Relaxed surfaces of SiAl2O5 (C2/m)

Miller indices refer to the conventional cell with roughly a = 8.9 Å, b = 2.7 Å, c = 6.6 Å, beta = 120.5°. A slab's termination, or an adsorbate's site, needn't be the most stable one. Unless it was free, the lattice is the bulk crystal's, which may come from another functional.

A (20-1) slab (12 Al, 30 O and 6 Si atoms), relaxed in r2SCAN with the first 22 atoms held:
48
Lattice="5.4309 0 0 1.3577 5.651 0 0 0 28.1878" pbc="T T F"
O 2.715 4.482 11.517
O 5.431 4.482 11.517
Si 1.358 0.644 11.716
Si 4.073 0.644 11.716
O 1.358 2.458 11.915
O 4.073 2.458 11.915
O 2.715 0.343 12.846
O 5.431 0.343 12.846
Al 1.358 4.135 12.791
Al 4.073 4.135 12.791
O 2.715 3.792 14.094
O 5.431 3.792 14.094
O 1.358 1.59 15.342
O 4.073 1.59 15.342
Al 1.358 3.448 15.397
Al 4.073 3.448 15.397
O 1.358 5.126 16.273
O 4.073 5.126 16.273
Si 2.715 1.288 16.472
Si 5.431 1.288 16.472
O 2.715 3.102 16.671
O 5.431 3.102 16.671
O 2.735 3.389 7.036
O 5.397 1.877 7.609
Al 1.218 3.152 7.767
O 5.687 4.917 7.929
Al 3.835 4.261 8.064
Si 5.43 0.474 8.398
O 2.844 5.625 8.44
O 1.377 3.105 9.502
O 4.075 3.274 9.502
O 5.356 0.892 10.376
O 2.726 0.926 10.595
Al 2.732 2.82 10.578
Al 5.425 2.91 10.578
O 4.062 1.006 17.592
Al 2.721 4.673 17.61
Al 5.414 4.763 17.61
O 1.433 1.04 17.812
O 4.071 4.309 18.686
O 1.339 4.479 18.685
O 5.302 1.958 19.748
Si 1.359 1.459 19.79
Al 4.312 3.323 20.123
O 2.46 2.666 20.259
Al 1.497 4.431 20.421
O 1.392 0.056 20.579
O 5.411 4.195 21.152
